Relaxed point defects in Pt4AlGe3 (Pm)

Each is one defect in a periodic cell, named by the atoms that it adds and removes. Nearby atoms may have rearranged, and its site needn't be the most stable one. Unless it was free, the lattice is the bulk crystal's, which may come from another functional.

One Pt vacancy (Al8Ge24Pt31), relaxed in r2SCAN:
63
Lattice="-5.6689 7.3645 -6.1578 -5.7184 -7.3645 6.1648 -0.099 -14.7289 24.6453" pbc="T T T"
Al -4.637 3.702 -2.54
Pt -5.681 1.838 -1.188
Ge -3.928 1.839 0.536
Pt -5.755 0 1.231
Pt -2.871 0 1.873
Ge -6.733 -1.833 2.595
Ge -1.013 -1.834 2.594
Al -4.655 -3.694 3.639
Al -4.672 0 3.612
Pt -2.877 -1.827 4.244
Pt -8.568 -1.833 4.268
Pt -5.704 -5.526 4.989
Pt -5.7 -1.845 4.981
Ge -7.499 -3.7 5.642
Ge -1.809 -3.681 5.608
Ge -3.915 -5.675 6.719
Ge -3.915 -1.889 6.711
Pt -5.688 -7.364 7.402
Pt -5.727 -3.68 7.378
Pt -2.894 -3.807 8.044
Pt -8.6 -3.701 8.063
Ge -6.732 -5.53 8.758
Ge -1.064 -5.532 8.753
Al -4.526 -7.364 9.655
Al -4.687 -3.702 9.783
Pt -8.596 -5.538 10.409
Pt -2.899 -5.531 10.426
Pt -5.721 -9.156 11.116
Pt -5.721 -5.573 11.116
Ge -7.541 -7.364 11.795
Ge -1.84 -7.364 11.783
Ge -3.95 -9.206 12.854
Ge -3.95 -5.523 12.854
Pt -5.755 -11.023 13.545
Pt -5.749 -7.364 13.54
Pt -8.618 -7.364 14.214
Pt -2.911 -7.364 14.21
Ge -6.775 -9.206 14.923
Ge -1.056 -9.197 14.919
Al -4.702 -7.364 15.935
Al -4.705 -11.035 15.962
Pt -2.913 -9.199 16.537
Pt -8.63 -9.224 16.553
Pt -5.75 -12.884 17.304
Pt -5.754 -9.203 17.312
Ge -1.859 -11.048 17.931
Ge -7.548 -11.029 17.965
Ge -3.964 -12.84 19.033
Ge -3.964 -9.054 19.042
Pt -5.763 -14.729 19.692
Pt -5.777 -11.049 19.701
Pt -8.649 -11.028 20.385
Pt -2.944 -10.921 20.367
Ge -6.774 -12.896 21.084
Ge -1.106 -12.887 21.081
Al -4.732 -14.729 22.109
Pt -8.632 -12.894 22.702
Pt -2.961 -12.869 22.711
Pt -5.78 -16.567 23.458
Ge -1.902 -14.729 24.097
Ge -7.689 -14.729 24.257
Ge -4.027 -16.568 25.182
Pt -5.805 -18.435 25.868

One Al vacancy (Al7Ge24Pt32), relaxed in r2SCAN:
63
Lattice="-5.6689 7.3645 -6.1578 -5.7184 -7.3645 6.1648 -0.099 -14.7289 24.6453" pbc="T T T"
Al -4.654 3.691 -2.537
Pt -5.687 1.822 -1.193
Ge -3.899 1.842 0.528
Pt -5.691 0 1.201
Pt -8.633 0 1.911
Pt -2.852 0 1.871
Ge -6.762 -1.806 2.604
Ge -0.93 -1.783 2.626
Al -4.651 -3.653 3.611
Al -4.647 0 3.589
Pt -2.862 -1.831 4.227
Pt -8.608 -1.867 4.265
Pt -5.704 -5.492 4.956
Pt -5.7 -1.815 4.965
Ge -7.519 -3.666 5.605
Ge -1.792 -3.67 5.614
Ge -3.975 -5.539 6.73
Ge -3.928 -1.837 6.68
Pt -5.759 -7.364 7.329
Pt -5.75 -3.67 7.375
Pt -8.583 -3.669 8.044
Pt -2.916 -3.686 8.046
Ge -6.648 -5.581 8.791
Ge -1.093 -5.558 8.762
Al -4.704 -3.691 9.785
Pt -8.581 -5.533 10.392
Pt -2.939 -5.498 10.423
Pt -5.771 -9.22 11.139
Pt -5.771 -5.509 11.139
Ge -1.896 -7.364 11.731
Ge -7.492 -7.364 11.757
Ge -3.972 -9.201 12.818
Ge -3.972 -5.528 12.818
Pt -5.75 -7.364 13.536
Pt -5.75 -11.09 13.553
Pt -8.614 -7.364 14.201
Pt -2.931 -7.364 14.207
Ge -6.758 -9.225 14.909
Ge -1.091 -9.196 14.92
Al -4.701 -11.076 15.934
Al -4.715 -7.364 15.946
Pt -8.626 -9.203 16.559
Pt -2.934 -9.209 16.591
Pt -5.75 -12.914 17.288
Pt -5.754 -9.237 17.279
Ge -7.569 -11.063 17.928
Ge -1.842 -11.059 17.936
Ge -3.978 -12.892 19.003
Ge -4.025 -9.19 19.053
Pt -5.809 -14.729 19.678
Pt -5.8 -11.059 19.697
Pt -8.632 -11.06 20.366
Pt -2.965 -11.043 20.369
Ge -6.809 -12.897 21.085
Ge -1.089 -12.869 21.067
Al -4.741 -14.729 22.075
Pt -2.957 -12.89 22.717
Pt -8.653 -12.884 22.756
Pt -5.786 -16.551 23.452
Ge -1.883 -14.729 24.082
Ge -7.634 -14.729 24.168
Ge -3.998 -16.571 25.173
Pt -5.799 -18.368 25.875

One Ge vacancy (Al8Ge23Pt32), relaxed in r2SCAN:
63
Lattice="-5.6689 7.3645 -6.1578 -5.7184 -7.3645 6.1648 -0.099 -14.7289 24.6453" pbc="T T T"
Al -4.616 3.69 -2.541
Pt -5.696 1.844 -1.205
Ge -3.925 1.835 0.53
Pt -5.724 0 1.218
Pt -8.579 0 1.898
Pt -2.899 0 1.908
Ge -6.75 -1.827 2.636
Ge -1.029 -1.841 2.607
Al -4.668 -3.662 3.625
Al -4.723 0 3.663
Pt -8.628 -1.834 4.254
Pt -2.882 -1.812 4.261
Pt -5.716 -5.513 4.984
Pt -5.753 -1.882 4.964
Ge -1.818 -3.654 5.632
Ge -7.532 -3.641 5.612
Ge -3.937 -5.495 6.713
Ge -3.994 -1.784 6.682
Pt -5.738 -7.364 7.384
Pt -5.751 -3.679 7.389
Pt -2.897 -3.606 8.022
Pt -8.607 -3.684 8.051
Ge -6.747 -5.524 8.772
Ge -1.081 -5.537 8.794
Al -4.673 -7.364 9.802
Al -4.666 -3.69 9.781
Pt -8.601 -5.552 10.426
Pt -2.959 -5.53 10.412
Pt -5.731 -9.204 11.15
Pt -5.731 -5.525 11.15
Ge -7.527 -7.364 11.824
Ge -3.854 -9.133 12.797
Ge -3.854 -5.596 12.797
Pt -5.748 -11.059 13.548
Pt -5.734 -7.364 13.56
Pt -8.591 -7.364 14.227
Pt -2.942 -7.364 14.241
Ge -6.755 -9.209 14.928
Ge -1.123 -9.191 14.899
Al -4.718 -11.067 15.947
Al -4.701 -7.364 15.965
Pt -8.631 -9.204 16.582
Pt -2.94 -9.239 16.6
Pt -5.802 -12.847 17.287
Pt -5.765 -9.216 17.306
Ge -7.581 -11.088 17.935
Ge -1.867 -11.075 17.955
Ge -4.044 -12.945 19.005
Ge -3.986 -9.234 19.035
Pt -5.845 -14.729 19.721
Pt -5.801 -11.05 19.712
Pt -2.947 -11.123 20.344
Pt -8.656 -11.045 20.374
Ge -6.841 -12.903 21.064
Ge -1.086 -12.885 21.086
Al -4.764 -14.729 22.06
Pt -2.962 -12.889 22.74
Pt -8.658 -12.854 22.765
Pt -5.795 -16.573 23.44
Ge -7.605 -14.729 24.108
Ge -1.905 -14.729 24.121
Ge -4.024 -16.564 25.175
Pt -5.797 -18.399 25.871
